Relaxed structures: P-6m2 MoC(10-10) on P-6m2 WC(10-10)

1 cell of MoC(10-10) on 1 of WC(10-10), with [0001] along [0001]; the film is strained by +0.5% and −0.1% in the plane and −0.1% along its normal. The learned potential PET-MAD placed the film on the substrate, for up to three pairs of terminations. DFT then relaxed up to 6 Å on each side of the interface, with the rest of the substrate held and the rest of the film rigid, and the same atoms of each slab alone.

The slab of P-6m2 WC(10-10) alone (5 C and 5 W atoms), relaxed in r2SCAN+rVV10:
10
Lattice="2.8329 0 0 0 2.9049 0 0 0 24" pbc="T T F"
W 2.83 2.905 6.694
C 1.413 1.452 7.42
W 2.831 1.453 9.125
C 1.411 0 9.981
W 0 0 11.655
C 1.416 1.453 12.493
W 0 1.453 14.171
C 1.417 0 14.996
W 0 0 16.703
C 1.417 1.453 17.311
